Relaxed structures from a DFT study of O2 adsorbed on Ru(0001) precovered with 2.9 tmm per nm²

They can include metastable forms and reference structures, such as a clean host or a free molecule. Learned potentials proposed many of the starting structures, and made any amorphous part.

A slab (C12H18O2Ru64), relaxed in rev-vdW-DF2 with the first 32 atoms held:
96
Lattice="10.8425 0 0 -5.4212 9.3898 0 0 0 22.5" pbc="T T F"
Ru 0 1.565 6
Ru 2.711 1.565 6
Ru 5.421 1.565 6
Ru 8.132 1.565 6
Ru -1.355 3.912 6
Ru 1.355 3.912 6
Ru 4.066 3.912 6
Ru 6.777 3.912 6
Ru -2.711 6.26 6
Ru 0 6.26 6
Ru 2.711 6.26 6
Ru 5.421 6.26 6
Ru -4.066 8.607 6
Ru -1.355 8.607 6
Ru 1.355 8.607 6
Ru 4.066 8.607 6
Ru 1.355 0.783 8.138
Ru 4.066 0.783 8.138
Ru 6.777 0.783 8.138
Ru 9.487 0.783 8.138
Ru 0 3.13 8.138
Ru 2.711 3.13 8.138
Ru 5.421 3.13 8.138
Ru 8.132 3.13 8.138
Ru -1.355 5.477 8.138
Ru 1.355 5.477 8.138
Ru 4.066 5.477 8.138
Ru 6.777 5.477 8.138
Ru -2.711 7.825 8.138
Ru 0 7.825 8.138
Ru 2.711 7.825 8.138
Ru 5.421 7.825 8.138
Ru 2.715 6.26 10.247
Ru -1.362 8.618 10.249
Ru 0.015 1.555 10.266
Ru 2.715 1.566 10.274
Ru 5.419 1.561 10.272
Ru 8.139 1.56 10.254
Ru -1.353 3.904 10.262
Ru 1.372 3.91 10.254
Ru 4.063 3.907 10.262
Ru 6.783 3.908 10.266
Ru -2.71 6.257 10.261
Ru -0.001 6.258 10.268
Ru 5.425 6.261 10.273
Ru -4.058 8.617 10.264
Ru 1.362 8.62 10.252
Ru 4.08 8.61 10.256
Ru 9.513 0.76 12.345
Ru 0.034 3.202 12.323
Ru 4.06 5.523 12.35
Ru 6.805 5.465 12.302
Ru -2.694 7.761 12.335
Ru 2.643 7.794 12.312
Ru 5.418 7.818 12.304
Ru 0.059 7.855 12.323
Ru 4.095 0.731 12.371
Ru 1.367 0.753 12.377
Ru 6.789 0.814 12.367
Ru 8.135 3.116 12.371
Ru 2.719 3.164 12.38
Ru 5.422 3.178 12.358
Ru -1.352 5.409 12.35
Ru 1.284 5.518 12.461
O 1.334 7.141 13.744
O -0.058 4.656 13.752
C 5.285 3.765 14.438
C 4.05 0.245 14.487
C 1.536 0.253 14.486
C 7.007 0.816 14.514
C 9.484 0.772 14.505
C 8.262 1.526 14.499
C 8.345 2.973 14.521
C 2.781 3.59 14.509
C 3.981 4.414 14.481
C 3.945 5.843 14.524
C -2.64 7.483 14.504
C -2.631 8.919 14.488
H 6.081 4.466 14.729
H -1.519 3.366 14.818
H 1.87 4.098 14.848
H 3.011 6.325 14.822
H -1.724 6.981 14.834
H -4.72 9.018 14.821
H -0.531 9.011 14.801
H 1.656 9.163 14.847
H -0.505 1.327 14.888
H 4.85 6.334 14.9
H -3.559 7.009 14.869
H 3.979 9.14 14.894
H 1.545 1.227 14.989
H 4.037 1.209 15.005
H 6.18 1.349 14.972
H 2.924 2.629 15.009
H 5.35 2.839 15.02
H 7.527 3.481 15.028

A slab (C12H18O2Ru64), relaxed in rev-vdW-DF2 with the first 32 atoms held:
96
Lattice="10.8425 0 0 -5.4212 9.3898 0 0 0 22.5" pbc="T T F"
Ru 0 1.565 6
Ru 2.711 1.565 6
Ru 5.421 1.565 6
Ru 8.132 1.565 6
Ru -1.355 3.912 6
Ru 1.355 3.912 6
Ru 4.066 3.912 6
Ru 6.777 3.912 6
Ru -2.711 6.26 6
Ru 0 6.26 6
Ru 2.711 6.26 6
Ru 5.421 6.26 6
Ru -4.066 8.607 6
Ru -1.355 8.607 6
Ru 1.355 8.607 6
Ru 4.066 8.607 6
Ru 1.355 0.783 8.138
Ru 4.066 0.783 8.138
Ru 6.777 0.783 8.138
Ru 9.487 0.783 8.138
Ru 0 3.13 8.138
Ru 2.711 3.13 8.138
Ru 5.421 3.13 8.138
Ru 8.132 3.13 8.138
Ru -1.355 5.477 8.138
Ru 1.355 5.477 8.138
Ru 4.066 5.477 8.138
Ru 6.777 5.477 8.138
Ru -2.711 7.825 8.138
Ru 0 7.825 8.138
Ru 2.711 7.825 8.138
Ru 5.421 7.825 8.138
Ru 0.003 6.26 10.236
Ru 2.715 1.546 10.252
Ru 0.008 1.566 10.261
Ru 5.428 1.561 10.26
Ru 8.154 1.568 10.253
Ru -1.347 3.902 10.282
Ru 1.346 3.924 10.275
Ru 4.076 3.909 10.268
Ru 6.793 3.912 10.283
Ru 2.703 6.242 10.282
Ru -2.713 6.25 10.252
Ru 5.436 6.253 10.278
Ru -4.071 8.593 10.252
Ru -1.346 8.606 10.265
Ru 1.36 8.596 10.258
Ru 4.081 8.601 10.273
Ru 1.338 0.762 12.288
Ru 4.071 0.773 12.29
Ru 6.747 0.773 12.338
Ru 2.777 3.067 12.335
Ru 5.434 3.14 12.297
Ru -1.295 5.487 12.331
Ru 4.035 5.48 12.326
Ru 0.024 7.821 12.33
Ru 2.729 7.831 12.3
Ru -2.698 7.851 12.335
Ru 9.482 0.758 12.364
Ru 0.07 3.077 12.385
Ru 8.129 3.112 12.377
Ru 6.827 5.468 12.366
Ru 5.427 7.824 12.363
Ru 1.401 5.467 12.463
O -0.104 5.74 14.01
O 0.131 7.19 14.219
C 2.548 5.016 14.281
C 3.405 2.676 14.438
C 2.279 3.564 14.417
H 3.653 5.221 14.403
C 9.048 0.63 14.482
C 6.558 0.739 14.507
C 7.828 1.411 14.491
C 7.909 2.855 14.518
C 0.901 3.038 14.47
C 6.968 5.707 14.514
C -3.959 7.147 14.494
C 5.595 7.793 14.514
C -2.766 7.957 14.49
H 4.374 3.109 14.723
H 3.259 1.653 14.802
H 3.47 8.986 14.811
H 5.708 1.325 14.867
H 0.863 2.026 14.9
H 7.001 3.333 14.894
H -2.915 5.319 14.867
H 4.777 7.203 14.947
H -1.844 7.503 14.865
H 5.628 8.812 14.903
H -2.917 8.983 14.851
H 1.133 9.096 14.87
H 9.89 1.105 14.997
H 8.818 3.264 14.975
H 0.181 3.708 14.96
H 6.104 5.21 14.974
H 2.018 5.701 14.959

A slab (C12H18O2Ru64), relaxed in rev-vdW-DF2 with the first 32 atoms held:
96
Lattice="10.8425 0 0 -5.4212 9.3898 0 0 0 22.5" pbc="T T F"
Ru 0 1.565 6
Ru 2.711 1.565 6
Ru 5.421 1.565 6
Ru 8.132 1.565 6
Ru -1.355 3.912 6
Ru 1.355 3.912 6
Ru 4.066 3.912 6
Ru 6.777 3.912 6
Ru -2.711 6.26 6
Ru 0 6.26 6
Ru 2.711 6.26 6
Ru 5.421 6.26 6
Ru -4.066 8.607 6
Ru -1.355 8.607 6
Ru 1.355 8.607 6
Ru 4.066 8.607 6
Ru 1.355 0.783 8.138
Ru 4.066 0.783 8.138
Ru 6.777 0.783 8.138
Ru 9.487 0.783 8.138
Ru 0 3.13 8.138
Ru 2.711 3.13 8.138
Ru 5.421 3.13 8.138
Ru 8.132 3.13 8.138
Ru -1.355 5.477 8.138
Ru 1.355 5.477 8.138
Ru 4.066 5.477 8.138
Ru 6.777 5.477 8.138
Ru -2.711 7.825 8.138
Ru 0 7.825 8.138
Ru 2.711 7.825 8.138
Ru 5.421 7.825 8.138
Ru 2.715 6.26 10.248
Ru -1.362 8.617 10.249
Ru 0.015 1.555 10.266
Ru 2.714 1.566 10.275
Ru 5.419 1.56 10.272
Ru 8.139 1.559 10.254
Ru -1.353 3.904 10.262
Ru 1.372 3.909 10.254
Ru 4.063 3.907 10.262
Ru 6.783 3.908 10.265
Ru -2.71 6.257 10.261
Ru -0.002 6.258 10.268
Ru 5.425 6.26 10.273
Ru -4.058 8.617 10.263
Ru 1.362 8.62 10.252
Ru 4.08 8.609 10.256
Ru 9.513 0.759 12.345
Ru 0.034 3.202 12.323
Ru -1.353 5.409 12.35
Ru 6.805 5.465 12.302
Ru -2.694 7.761 12.335
Ru 2.643 7.794 12.313
Ru 5.418 7.817 12.304
Ru 0.059 7.854 12.323
Ru 4.096 0.731 12.371
Ru 1.366 0.753 12.377
Ru 6.789 0.814 12.367
Ru 8.136 3.115 12.371
Ru 2.719 3.164 12.38
Ru 5.423 3.178 12.358
Ru 4.06 5.523 12.35
Ru 1.283 5.517 12.462
O 1.335 7.14 13.744
O -0.06 4.655 13.752
C 5.287 3.766 14.438
C 4.05 0.249 14.487
C 1.535 0.258 14.486
C 7.007 0.814 14.514
C 9.483 0.769 14.505
C 8.262 1.524 14.499
C 8.346 2.971 14.521
C 2.783 3.592 14.509
C 3.984 4.416 14.482
C 3.948 5.845 14.525
C -2.641 7.489 14.503
C -2.632 8.924 14.487
H 6.084 4.467 14.729
H -1.518 3.363 14.817
H 1.873 4.1 14.848
H 3.015 6.327 14.824
H -1.725 6.986 14.833
H -4.72 9.023 14.822
H -0.531 9.014 14.801
H 1.655 9.161 14.846
H -0.506 1.325 14.889
H 4.854 6.335 14.9
H -3.559 7.014 14.869
H 3.98 9.138 14.895
H 1.545 1.233 14.987
H 4.037 1.214 15.003
H 6.179 1.348 14.974
H 2.928 2.631 15.009
H 5.352 2.84 15.019
H 7.528 3.479 15.026

A slab (C12H18O2Ru64), relaxed in rev-vdW-DF2 with the first 32 atoms held:
96
Lattice="10.8425 0 0 -5.4212 9.3898 0 0 0 22.5" pbc="T T F"
Ru 0 1.565 6
Ru 2.711 1.565 6
Ru 5.421 1.565 6
Ru 8.132 1.565 6
Ru -1.355 3.912 6
Ru 1.355 3.912 6
Ru 4.066 3.912 6
Ru 6.777 3.912 6
Ru -2.711 6.26 6
Ru 0 6.26 6
Ru 2.711 6.26 6
Ru 5.421 6.26 6
Ru -4.066 8.607 6
Ru -1.355 8.607 6
Ru 1.355 8.607 6
Ru 4.066 8.607 6
Ru 1.355 0.783 8.138
Ru 4.066 0.783 8.138
Ru 6.777 0.783 8.138
Ru 9.487 0.783 8.138
Ru 0 3.13 8.138
Ru 2.711 3.13 8.138
Ru 5.421 3.13 8.138
Ru 8.132 3.13 8.138
Ru -1.355 5.477 8.138
Ru 1.355 5.477 8.138
Ru 4.066 5.477 8.138
Ru 6.777 5.477 8.138
Ru -2.711 7.825 8.138
Ru 0 7.825 8.138
Ru 2.711 7.825 8.138
Ru 5.421 7.825 8.138
Ru -1.353 3.913 10.248
Ru 0.006 1.555 10.265
Ru 2.723 1.562 10.261
Ru 5.428 1.567 10.255
Ru 8.122 1.556 10.251
Ru 1.353 3.924 10.256
Ru 4.071 3.926 10.264
Ru 6.772 3.917 10.256
Ru 0.013 6.249 10.265
Ru -2.708 6.254 10.275
Ru 2.713 6.253 10.275
Ru 5.412 6.256 10.265
Ru -4.062 8.602 10.263
Ru -1.348 8.604 10.265
Ru 1.365 8.6 10.274
Ru 4.064 8.589 10.25
Ru 1.415 0.82 12.345
Ru 9.438 0.816 12.32
Ru 2.634 3.117 12.321
Ru 8.19 3.084 12.311
Ru 5.426 3.163 12.344
Ru 6.787 5.477 12.305
Ru -2.712 7.849 12.302
Ru 5.466 7.87 12.339
Ru 4.075 0.789 12.369
Ru 6.749 0.77 12.367
Ru -1.39 5.445 12.353
Ru 1.327 5.469 12.386
Ru 4.086 5.495 12.378
Ru -0.04 7.794 12.357
Ru 2.74 7.871 12.373
Ru -0.001 3.034 12.459
O 9.409 2.276 13.745
O 1.423 2.314 13.753
C -0.486 7.386 14.437
C 4.097 1.044 14.52
C 6.635 0.96 14.513
C 5.394 1.693 14.496
C 5.439 3.128 14.502
C -1.615 5.185 14.528
C 0.918 5.306 14.513
C -0.396 5.932 14.485
C 4.431 5.893 14.485
C 4.433 7.342 14.489
C 3.184 8.076 14.491
C 5.681 8.051 14.508
H -1.493 7.726 14.725
H 7.504 1.54 14.844
H 3.27 1.695 14.82
H -1.564 4.135 14.823
H 0.934 4.263 14.849
H 5.39 5.483 14.82
H -5.184 9.095 14.837
H 3.304 9.116 14.805
H 4.532 3.591 14.888
H 6.366 3.566 14.891
H -2.495 5.722 14.902
H -4.292 7.493 14.873
H 4.067 0.081 15.025
H 3.585 5.416 14.993
H 1.677 5.911 15.016
H 2.354 7.582 15.006
H 0.281 7.906 15.021
H 1.163 9.366 14.972

A slab (C12H18O2Ru64), relaxed in rev-vdW-DF2 with the first 32 atoms held:
96
Lattice="10.8425 0 0 -5.4212 9.3898 0 0 0 22.5" pbc="T T F"
Ru 0 1.565 6
Ru 2.711 1.565 6
Ru 5.421 1.565 6
Ru 8.132 1.565 6
Ru -1.355 3.912 6
Ru 1.355 3.912 6
Ru 4.066 3.912 6
Ru 6.777 3.912 6
Ru -2.711 6.26 6
Ru 0 6.26 6
Ru 2.711 6.26 6
Ru 5.421 6.26 6
Ru -4.066 8.607 6
Ru -1.355 8.607 6
Ru 1.355 8.607 6
Ru 4.066 8.607 6
Ru 1.355 0.783 8.138
Ru 4.066 0.783 8.138
Ru 6.777 0.783 8.138
Ru 9.487 0.783 8.138
Ru 0 3.13 8.138
Ru 2.711 3.13 8.138
Ru 5.421 3.13 8.138
Ru 8.132 3.13 8.138
Ru -1.355 5.477 8.138
Ru 1.355 5.477 8.138
Ru 4.066 5.477 8.138
Ru 6.777 5.477 8.138
Ru -2.711 7.825 8.138
Ru 0 7.825 8.138
Ru 2.711 7.825 8.138
Ru 5.421 7.825 8.138
Ru -0.004 6.264 10.239
Ru 2.706 6.259 10.249
Ru -1.361 8.618 10.248
Ru 0.013 1.559 10.264
Ru 2.712 1.566 10.265
Ru 5.419 1.567 10.264
Ru 8.148 1.565 10.258
Ru -1.345 3.911 10.271
Ru 1.363 3.894 10.274
Ru 4.069 3.889 10.256
Ru 6.776 3.91 10.278
Ru -2.704 6.253 10.293
Ru 5.437 6.264 10.26
Ru -4.061 8.613 10.267
Ru 1.366 8.614 10.259
Ru 4.074 8.609 10.279
Ru 6.773 0.807 12.295
Ru 8.107 3.122 12.349
Ru -1.294 5.507 12.342
Ru 1.295 5.463 12.298
Ru 4.046 5.548 12.313
Ru 6.78 5.454 12.323
Ru 0.044 7.847 12.302
Ru 2.702 7.831 12.298
Ru 5.443 7.83 12.302
Ru 9.471 0.748 12.354
Ru 1.391 0.771 12.386
Ru 4.112 0.773 12.367
Ru -0.001 3.089 12.379
Ru 2.713 3.186 12.386
Ru 5.429 3.191 12.355
Ru -2.699 7.787 12.354
O 0.152 5.779 14.024
O 0.403 7.23 14.168
C 5.381 4.248 14.306
C 4.035 4.816 14.414
C 3.867 6.24 14.428
C 4.226 0.439 14.511
C 1.733 0.501 14.506
C 9.211 0.791 14.501
C 9.298 2.24 14.498
C -0.301 2.98 14.528
C 8.07 2.99 14.494
C 2.901 3.888 14.467
C -2.57 7.68 14.517
C -2.461 9.117 14.493
H 6.183 4.978 14.562
H 2.893 6.642 14.737
H 8.228 0.406 14.811
H 7.203 2.423 14.847
H 1.978 4.344 14.839
H 4.727 6.839 14.759
H -0.333 9.238 14.833
H 5.538 3.332 14.895
H -0.412 4.005 14.896
H 8.135 3.998 14.92
H -1.692 7.125 14.851
H -3.515 7.306 14.928
H -4.526 9.338 14.942
H 10.023 0.251 14.988
H 4.188 1.423 14.989
H 1.863 1.481 14.966
H 0.537 2.469 14.989
H 3.135 2.962 15.008
